Relaxed point defects in Ga2MgSiN4 (Pmn21)

Each is one defect in a periodic cell, named by the atoms that it adds and removes. Nearby atoms may have rearranged, and its site needn't be the most stable one. Unless it was free, the lattice is the bulk crystal's, which may come from another functional.

Be in place of one Ga atom (BeGa15Mg8N32Si8, charge -1), loosely relaxed in r2SCAN:
64
Lattice="6.4035 5.387 -5.0908 6.4035 -5.387 -5.0908 -6.4035 5.387 -5.0908" pbc="T T T"
N 6.406 4.662 -13.214
Ga 4.822 3.61 -12.726
Ga 7.992 3.612 -12.72
N 6.397 1.053 -10.969
N 4.644 3.623 -10.775
N 8.178 3.627 -10.768
N 1.779 8.998 -10.776
N 9.625 0.729 -10.661
N 1.8 3.515 -10.734
N 3.201 6.096 -10.66
N 3.11 0.77 -10.594
Be 1.59 1.786 -10.164
Ga 4.749 1.766 -10.181
Ga 8.02 1.776 -10.179
Si 3.189 4.387 -10.172
Mg 6.403 4.546 -10.211
Ga 1.614 7.157 -10.176
N 3.203 -1.073 -8.422
N 9.605 -1.066 -8.428
N 1.403 1.768 -8.356
N 3.217 4.329 -8.423
N -1.44 1.766 -8.228
N 4.988 1.763 -8.226
N 7.835 1.761 -8.227
N -1.436 7.14 -8.225
N 1.425 7.147 -8.223
N 6.421 -0.737 -8.113
N 0.003 4.657 -8.121
N 6.412 4.673 -8.101
Mg 3.164 0.883 -7.763
Mg 9.608 0.849 -7.671
Si 0.022 0.982 -7.667
Ga 1.595 3.567 -7.683
Mg 3.211 6.241 -7.672
Ga 4.817 -1.775 -7.629
Ga 8.012 -1.811 -7.576
Si 6.407 0.95 -7.622
Ga -1.593 3.615 -7.636
Ga 4.824 3.61 -7.625
Ga 7.999 3.612 -7.631
Mg -3.228 6.267 -7.596
Si -0.004 6.337 -7.623
N 6.508 -4.256 -5.856
N 6.409 1.031 -5.875
N 0.008 1.074 -5.909
N 4.63 -1.759 -5.682
N -1.785 3.641 -5.682
N 1.793 3.621 -5.713
N 4.656 3.631 -5.672
N 3.203 0.729 -5.62
Ga 4.853 -3.609 -5.095
Si 3.207 -0.946 -5.087
Mg 6.445 -0.919 -5.13
Ga -1.608 1.78 -5.089
Ga 1.621 1.781 -5.1
Ga 4.793 1.767 -5.092
Si 3.212 4.424 -5.083
Si -3.22 4.463 -5.076
Mg 0.015 4.516 -5.127
Mg 6.445 4.59 -5.135
N 3.201 -1.03 -3.337
N 1.437 1.764 -3.169
N -1.412 1.763 -3.13
Si 0.031 0.981 -2.497

Be in place of one Ga atom (BeGa15Mg8N32Si8, charge +1, atomic moments summing to 1.5 μB), loosely relaxed in r2SCAN:
64
Lattice="6.4035 5.387 -5.0908 6.4035 -5.387 -5.0908 -6.4035 5.387 -5.0908" pbc="T T T"
N 6.407 4.662 -13.218
Ga 4.82 3.604 -12.739
Ga 7.995 3.601 -12.721
N 6.393 1.045 -10.972
N 1.817 3.499 -10.756
N 4.629 3.618 -10.786
N 8.164 3.625 -10.775
N 1.77 9.003 -10.784
N 9.614 0.723 -10.667
N 3.19 6.094 -10.665
N 3.135 0.761 -10.602
Be 1.532 1.819 -10.158
Ga 4.77 1.768 -10.173
Ga 8.009 1.777 -10.181
Si 3.199 4.398 -10.161
Mg 6.402 4.546 -10.212
Ga 1.599 7.161 -10.173
N 3.195 -1.068 -8.423
N 9.606 -1.065 -8.429
N 1.373 1.779 -8.396
N 3.218 4.326 -8.424
N -1.43 1.778 -8.25
N 4.99 1.77 -8.23
N 7.831 1.766 -8.235
N -1.436 7.134 -8.229
N 1.424 7.144 -8.228
N 6.418 -0.735 -8.111
N 0.006 4.65 -8.129
N 6.407 4.68 -8.09
Mg 3.174 0.88 -7.762
Mg 9.603 0.853 -7.677
Si 0.003 0.97 -7.671
Ga 1.607 3.583 -7.671
Mg 3.207 6.246 -7.676
Ga 4.809 -1.77 -7.64
Ga 8.009 -1.802 -7.61
Si 6.411 0.955 -7.62
Ga -1.604 3.625 -7.647
Ga 4.822 3.609 -7.617
Ga 8.001 3.611 -7.637
Mg -3.229 6.267 -7.613
Si 0 6.341 -7.627
N 6.505 -4.23 -5.873
N 6.408 1.029 -5.877
N 0.004 1.084 -5.92
N 4.622 -1.763 -5.696
N -1.795 3.64 -5.697
N 1.794 3.614 -5.719
N 4.656 3.628 -5.672
N 3.204 0.724 -5.631
Ga 4.819 -3.612 -5.107
Si 3.191 -0.955 -5.092
Mg 6.426 -0.909 -5.14
Ga -1.616 1.775 -5.091
Ga 1.623 1.774 -5.104
Ga 4.796 1.762 -5.095
Si -3.231 4.438 -5.069
Si 3.214 4.418 -5.084
Mg 0.011 4.512 -5.128
Mg 6.435 4.578 -5.139
N 3.195 -1.028 -3.345
N 1.439 1.767 -3.178
N -1.417 1.768 -3.14
Si 0.028 0.995 -2.529

Be in place of one Ga atom (BeGa15Mg8N32Si8, charge +3, atomic moments summing to 1.4 μB), loosely relaxed in r2SCAN:
64
Lattice="6.4035 5.387 -5.0908 6.4035 -5.387 -5.0908 -6.4035 5.387 -5.0908" pbc="T T T"
N 6.407 4.682 -13.234
Ga 4.835 3.613 -12.765
Ga 7.997 3.623 -12.717
N 6.403 1.077 -10.971
N 0.849 2.473 -10.85
N 4.613 3.625 -10.792
N 8.175 3.633 -10.77
N 1.783 9.041 -10.776
N 9.617 0.733 -10.654
N 3.205 6.152 -10.669
N 3.168 0.777 -10.565
Ga 7.995 1.798 -10.165
Mg 6.459 4.533 -10.23
Mg 0.033 9.903 -10.203
Ga 4.807 1.761 -10.146
Ga 1.594 7.209 -10.144
Si 3.569 4.661 -10.01
Be 1.958 1.574 -9.824
N 3.206 -1.068 -8.419
N 9.6 -1.058 -8.415
N 3.219 4.359 -8.408
N 1.488 1.75 -8.271
N -1.408 1.787 -8.227
N 5.015 1.772 -8.21
N 7.856 1.772 -8.219
N -1.43 7.152 -8.212
N 1.433 7.17 -8.221
N 6.406 -0.732 -8.099
N 0.031 4.671 -8.141
N 6.4 4.677 -8.064
Ga 7.936 -1.818 -7.961
Mg 3.26 0.837 -7.658
Mg 9.615 0.863 -7.67
Si 0.031 0.976 -7.66
Ga 4.788 -1.769 -7.632
Si 6.442 0.973 -7.604
Ga 1.578 3.599 -7.644
Ga 4.841 3.578 -7.578
Ga 8.037 3.611 -7.624
Ga -1.581 3.652 -7.642
Mg -3.203 6.267 -7.6
Mg 3.191 6.31 -7.628
Si 0.011 6.365 -7.624
N 6.486 -3.967 -5.975
N 6.442 1.022 -5.86
N 0.013 1.066 -5.911
N 4.586 -1.759 -5.697
N 1.796 3.638 -5.695
N 4.666 3.641 -5.658
N -1.775 3.68 -5.704
N 3.243 0.732 -5.598
Ga 1.668 1.76 -5.198
Mg 0.001 4.56 -5.172
Si 3.184 -0.932 -5.075
Mg 6.31 -0.882 -5.112
Ga 4.815 1.766 -5.064
Ga -1.558 1.876 -5.142
Si 3.225 4.434 -5.09
Si -3.201 4.455 -5.058
Ga 4.647 -3.525 -5.004
N 3.21 -1.023 -3.333
N 1.454 1.731 -3.251
N -1.424 1.779 -3.183
Si 0.012 0.979 -2.717

Be in place of one Ga atom (BeGa15Mg8N32Si8, atomic moments summing to 0.7 μB), loosely relaxed in r2SCAN:
64
Lattice="6.4035 5.387 -5.0908 6.4035 -5.387 -5.0908 -6.4035 5.387 -5.0908" pbc="T T T"
N 6.409 4.655 -13.213
Ga 4.818 3.602 -12.73
Ga 7.997 3.604 -12.715
N 6.397 1.045 -10.967
N 4.641 3.62 -10.781
N 8.179 3.626 -10.768
N 1.776 9 -10.775
N 9.623 0.726 -10.662
N 1.809 3.519 -10.743
N 3.201 6.097 -10.662
N 3.128 0.768 -10.594
Be 1.526 1.825 -10.157
Ga 4.77 1.778 -10.168
Ga 8.017 1.778 -10.175
Si 3.2 4.396 -10.168
Mg 6.406 4.547 -10.208
Ga 1.609 7.159 -10.173
N 3.201 -1.067 -8.417
N 9.607 -1.066 -8.428
N 1.38 1.773 -8.387
N 3.223 4.329 -8.424
N -1.426 1.771 -8.237
N 4.994 1.765 -8.223
N 7.833 1.763 -8.228
N -1.431 7.132 -8.225
N 1.427 7.143 -8.221
N 6.422 -0.74 -8.108
N 0.006 4.648 -8.125
N 6.413 4.674 -8.1
Mg 3.174 0.883 -7.753
Mg 9.607 0.849 -7.675
Si 0.013 0.962 -7.662
Ga 1.611 3.577 -7.672
Mg 3.213 6.244 -7.671
Ga 4.815 -1.774 -7.627
Ga 8.015 -1.81 -7.592
Si 6.412 0.947 -7.616
Ga -1.598 3.616 -7.637
Ga 4.828 3.613 -7.62
Ga 8.002 3.611 -7.631
Mg -3.23 6.269 -7.607
Si 0.002 6.334 -7.623
N 6.507 -4.252 -5.857
N 6.411 1.03 -5.872
N 0.011 1.078 -5.912
N 4.625 -1.764 -5.684
N -1.789 3.648 -5.686
N 1.796 3.616 -5.715
N 4.655 3.631 -5.672
N 3.201 0.73 -5.621
Ga 4.838 -3.609 -5.101
Si 3.205 -0.945 -5.085
Mg 6.431 -0.913 -5.133
Ga -1.603 1.778 -5.084
Ga 1.624 1.78 -5.095
Ga 4.796 1.766 -5.092
Si -3.229 4.445 -5.064
Si 3.213 4.42 -5.082
Mg 0.019 4.511 -5.122
Mg 6.44 4.585 -5.136
N 3.201 -1.029 -3.335
N 1.437 1.765 -3.167
N -1.41 1.765 -3.132
Si 0.032 0.981 -2.503

Be in place of one Ga atom (BeGa15Mg8N32Si8, charge +2, atomic moments summing to 0.7 μB), loosely relaxed in r2SCAN:
64
Lattice="6.4035 5.387 -5.0908 6.4035 -5.387 -5.0908 -6.4035 5.387 -5.0908" pbc="T T T"
N 6.395 4.673 -13.238
Ga 4.821 3.612 -12.768
Ga 7.987 3.627 -12.723
N 6.403 1.072 -10.97
N 1.001 2.664 -10.965
N 4.626 3.63 -10.789
N 8.176 3.635 -10.774
N 1.781 9.038 -10.777
N 3.201 6.156 -10.676
N 9.647 0.729 -10.631
N 3.135 0.793 -10.57
Ga 4.785 1.759 -10.151
Ga 8.01 1.795 -10.169
Mg 6.463 4.548 -10.199
Ga 1.586 7.211 -10.149
Si 3.566 4.659 -10.015
Be 1.797 1.613 -9.916
N 3.193 -1.065 -8.43
N 9.558 -1.087 -8.386
N 3.225 4.365 -8.406
N 1.456 1.739 -8.282
N -1.414 1.783 -8.234
N 5.006 1.784 -8.211
N 7.846 1.777 -8.225
N -1.431 7.145 -8.211
N 1.431 7.166 -8.218
N 6.399 -0.722 -8.128
N 0.027 4.665 -8.144
N 6.393 4.69 -8.029
Ga 7.905 -1.88 -7.759
Mg 3.228 0.853 -7.705
Mg 9.606 0.855 -7.693
Si 0.024 0.97 -7.66
Ga -1.589 3.647 -7.651
Ga 1.579 3.579 -7.669
Ga 4.79 -1.747 -7.645
Si 6.43 0.963 -7.619
Ga 4.839 3.586 -7.559
Ga 8.028 3.614 -7.625
Mg -3.218 6.269 -7.61
Mg 3.195 6.309 -7.615
Si 0.008 6.354 -7.624
N 6.636 -3.913 -5.99
N 6.441 1.014 -5.869
N 0 1.064 -5.914
N 4.595 -1.755 -5.706
N 1.801 3.634 -5.727
N -1.777 3.686 -5.708
N 3.242 0.733 -5.627
N 4.667 3.646 -5.632
Ga 1.661 1.769 -5.201
Mg 0.022 4.547 -5.151
Si 3.191 -0.927 -5.088
Mg 6.346 -0.903 -5.122
Ga 4.815 1.758 -5.069
Ga -1.555 1.88 -5.123
Si 3.206 4.419 -5.061
Si -3.208 4.47 -5.069
Mg 6.456 4.59 -5.135
Ga 4.74 -3.53 -5.037
N 3.204 -1.022 -3.344
N 1.456 1.711 -3.3
N -1.432 1.789 -3.172
Si 0.027 1.013 -2.683
